Computed properties of MgVPBr (Pmm2)

The formula and the starting structure were drawn at random, so another structure may well be more stable.

Method
VASP relaxed the cell in PBEsol, with PBE PAW potentials (Mg, P, V_sv, Br), a 500 eV cutoff, Gaussian smearing of 0.1 eV. That geometry also served for r2SCAN (VASP). A copy was also relaxed with the machine-learned potential MACE-MPA-0.

Computing times, on virtual CPUs of a shared server
Method | k-points | One run
PBEsol (VASP) | 10×9×7 | 3.8 min on 1 CPU
r2SCAN (VASP) | 10×9×7 | 6.4 min on 2 CPUs
MACE-MPA-0 | n/a | under 1 s on 1 CPU
One run is the wall time to compute the 4-atom cell from scratch, at fixed geometry with those k-points, plus any analysis of its bands, orbitals and charges, which differs between methods.

A machine-learned potential finds that this structure, once disturbed, distorts and gains at least 100 meV per atom. The density of states is a broadened average over interpolated bands, and can be 20% or more from the value at the Fermi level itself. The formation energy's elemental references include the Br2 molecule and orthorhombic P. Bulk MgVPBr was computed with parallel spins. At its relaxed geometry under PBEsol, the lower of two antiparallel starts ends within 15 meV per magnetic atom, so the true order is left open.

Structure
The crystal is orthorhombic (Pmm2). Its primitive cell in extended XYZ format, in Å:
4
Lattice="3.9791 0 0 0 4.325 0 0 0 5.6409" pbc="T T T"
Mg 0 0 2.746
P 0 2.162 3.886
V 1.99 2.162 5.087
Br 1.99 0 0.895

Stability
At 0 K, MACE-MPA-0 finds it unstable, with imaginary vibration at the zone centre (down to 75i cm⁻¹).

Properties
Property | Method and value
Formation energy (eV/atom) | PBEsol gives −0.305, MACE-MPA-0 gives −0.357
Spin moment per atom (μB) | PBEsol gives 0.75, r2SCAN gives 0.75
Volume per atom (Å³) | PBEsol gives 24.27, MACE-MPA-0 gives 25.38
Density of states at E_F (states/eV per atom) | PBEsol gives 0.67, r2SCAN gives 0.39

It has no band gap in PBEsol, and the states at the Fermi level are mainly V d.